Relaxed structures: YOBr on CdPSe3

In the stack, the two sheets are strained by up to about 3% to share a cell.

The stack (Br30Cd12O30P12Se36Y30), relaxed in r2SCAN+rVV10:
150
Lattice="11.3777 0 0 0 19.3333 0 0 0 26.6927" pbc="T T F"
Se 7.548 2.086 6.995
Se 0.096 2.153 6.998
Se 3.733 2.217 6.999
Se 1.86 5.306 6.995
Se 5.784 5.376 6.999
Se 9.422 5.44 6.998
Se 7.549 8.529 6.996
Se 0.096 8.595 6.998
Se 3.733 8.659 6.999
Se 1.86 11.75 6.991
Se 5.785 11.82 6.998
Se 9.421 11.882 6.997
Se 0.095 15.04 6.994
Se 7.549 14.974 6.991
Se 3.735 15.105 6.995
Se 1.86 18.195 6.994
Se 5.784 18.267 6.996
Se 9.421 18.329 6.995
P 7.586 -0.001 7.641
P 1.896 3.22 7.644
P 7.586 6.443 7.645
P 1.896 9.665 7.642
P 7.586 12.89 7.641
P 1.896 16.107 7.637
Cd 9.479 3.222 8.715
Cd 3.789 6.443 8.717
Cd 9.479 9.667 8.717
Cd 3.789 12.89 8.715
Cd 9.48 16.108 8.713
Cd 3.789 19.331 8.717
Cd 0.003 0 8.83
Cd 5.692 3.223 8.832
Cd 0.003 6.445 8.833
Cd 5.693 9.669 8.831
Cd 0.003 12.891 8.83
Cd 5.691 16.111 8.828
P 7.586 0.001 9.904
P 1.896 3.221 9.909
P 7.586 6.444 9.913
P 1.895 9.671 9.904
P 7.586 12.896 9.904
P 1.895 16.109 9.895
Se 0.056 10.681 10.535
Se 3.694 10.746 10.541
Se 9.392 13.958 10.548
Se 0.056 17.112 10.53
Se 3.693 17.178 10.539
Se 7.619 17.243 10.532
Se 5.751 1.002 10.563
Se 1.936 1.133 10.556
Se 9.39 1.064 10.556
Se 0.058 4.227 10.551
Se 3.695 4.292 10.555
Se 7.62 4.354 10.556
Se 5.75 7.452 10.561
Se 9.389 7.514 10.558
Se 1.934 7.586 10.567
Se 7.62 10.811 10.553
Se 5.75 13.895 10.556
Se 1.936 14.029 10.554
Br 0.307 2.105 14.111
Br 4.102 2.105 14.109
Br 7.892 2.107 14.112
Br 0.31 5.973 14.111
Br 4.104 5.973 14.112
Br 7.895 5.974 14.116
Br 0.314 9.829 14.129
Br 4.108 9.829 14.126
Br 7.899 9.828 14.123
Br 0.304 13.702 14.111
Br 4.099 13.703 14.111
Br 7.889 13.701 14.116
Br 0.315 17.577 14.135
Br 4.111 17.576 14.133
Br 7.901 17.575 14.138
Y 2.206 0.171 15.774
Y 5.999 0.171 15.773
Y 9.791 0.171 15.774
Y 2.206 4.037 15.772
Y 5.999 4.037 15.772
Y 9.792 4.037 15.772
Y 2.206 7.903 15.772
Y 5.999 7.903 15.772
Y 9.791 7.903 15.772
Y 2.206 11.77 15.774
Y 5.999 11.77 15.773
Y 9.791 11.77 15.774
Y 2.206 15.636 15.775
Y 5.999 15.637 15.774
Y 9.791 15.637 15.775
O 0.31 0.171 16.914
O 4.102 0.171 16.914
O 7.895 0.171 16.914
O 2.206 2.104 16.891
O 5.999 2.103 16.891
O 9.791 2.103 16.891
O 0.31 4.037 16.912
O 4.102 4.036 16.912
O 7.895 4.037 16.913
O 2.206 5.969 16.891
O 5.999 5.969 16.891
O 9.792 5.969 16.891
O 0.31 7.903 16.914
O 4.102 7.903 16.914
O 7.895 7.903 16.914
O 2.207 9.837 16.892
O 5.999 9.837 16.892
O 9.792 9.837 16.892
O 0.31 11.77 16.913
O 4.102 11.77 16.913
O 7.895 11.77 16.913
O 2.206 13.703 16.891
O 5.998 13.703 16.892
O 9.791 13.703 16.892
O 0.31 15.636 16.913
O 4.102 15.636 16.913
O 7.895 15.636 16.913
O 2.207 17.57 16.892
O 5.999 17.57 16.893
O 9.792 17.57 16.893
Y 0.31 2.103 18.032
Y 4.103 2.103 18.032
Y 7.895 2.103 18.032
Y 0.31 5.97 18.032
Y 4.103 5.97 18.032
Y 7.895 5.97 18.032
Y 0.31 9.836 18.032
Y 4.103 9.835 18.032
Y 7.895 9.836 18.032
Y 0.31 13.703 18.033
Y 4.103 13.703 18.033
Y 7.895 13.703 18.032
Y 0.31 17.57 18.032
Y 4.103 17.57 18.032
Y 7.895 17.57 18.032
Br 2.205 0.17 19.69
Br 5.998 0.17 19.69
Br 9.79 0.17 19.69
Br 2.205 4.036 19.69
Br 5.998 4.036 19.69
Br 9.791 4.036 19.69
Br 2.205 7.903 19.69
Br 5.998 7.903 19.69
Br 9.79 7.903 19.69
Br 2.205 11.77 19.69
Br 5.998 11.77 19.69
Br 9.791 11.77 19.69
Br 2.205 15.636 19.69
Br 5.998 15.636 19.69
Br 9.791 15.636 19.69
